FrPtS2O (Cmcm)

This crystal was built from FrPtO3 (P63/mmc; itself a constructed crystal) by replacing 66.7% of the O by S in an ordered pattern.

The geometry is from PBEsol (our DFT code, 480 eV cutoff) under symmetry constraints. Values from the hybrid HSE06 (our DFT code), the hybrid HSEsol+SOC (our DFT code) and the machine-learned potential PET-MAD-S 1.6 follow a separate relaxation.

Computing times, on virtual CPUs of a shared Intel Xeon server
Method | k-points | One run
PBEsol (our DFT code) | 6×6×6 | 2.7 min on 2 CPUs
r2SCAN (our DFT code) | 6×6×6 | 3.1 min on 1 CPU
mBEEF (VASP) | 6×6×6 | not given
HSEsol+SOC (our DFT code) | 6×6×6 | 18 min on 16 CPUs
HSE06 (our DFT code) | 6×6×6 | 2.1 min on 12 CPUs
HSE06 (VASP) | 6×6×6 | not given
PET-MAD-S 1.6 | n/a | under 1 s on 1 CPU
One run is the wall time to compute the 10-atom cell from scratch, at fixed geometry with those k-points, plus any analysis of its bands, orbitals and charges, which differs between methods. HSE06 (VASP) takes its exact exchange from every second k-point along each axis.

The cell's proportions changed by 50% as it relaxed. The formation energy's elemental references include the S8 molecule. HSE06 tends to make a metal's bands too wide and its moments too large, so a GGA is often nearer to measurement. HSEsol+SOC tends to make a metal's bands too wide and its moments too large, so a GGA is often nearer to measurement. HSEsol is HSE06's screened hybrid on PBEsol in place of PBE. The density of states is a broadened average over interpolated bands, and can be 20% or more from the value at the Fermi level itself.

{"space_group": "Cmcm (No. 63)", "abc_angstrom": [5.476, 14.24, 6.177], "angles": [90, 90, 90], "sites": [["S", "8g", 0.2529, 0.4174, 0.25], ["O", "4c", 0, 0.0934, 0.25], ["Pt", "4a", 0, 0, 0], ["Fr", "4c", 0, 0.6692, 0.25]]}

At 0 K, PBEsol finds almost no stiffness against one strain.

Formation energy (eV/atom): PBEsol gives −0.642, HSE06 gives −0.571
Volume per atom (Å³): PBEsol gives 24.09, HSE06 gives 25.06, HSEsol+SOC gives 23.88, PET-MAD-S 1.6 gives 25.21
Density of states within 0.4 eV of E_F (states/eV per atom): PBEsol gives 0.31, HSE06 gives 0.13, HSEsol+SOC gives 0.13

It has no band gap in PBEsol. It has none in HSEsol+SOC or HSE06 either.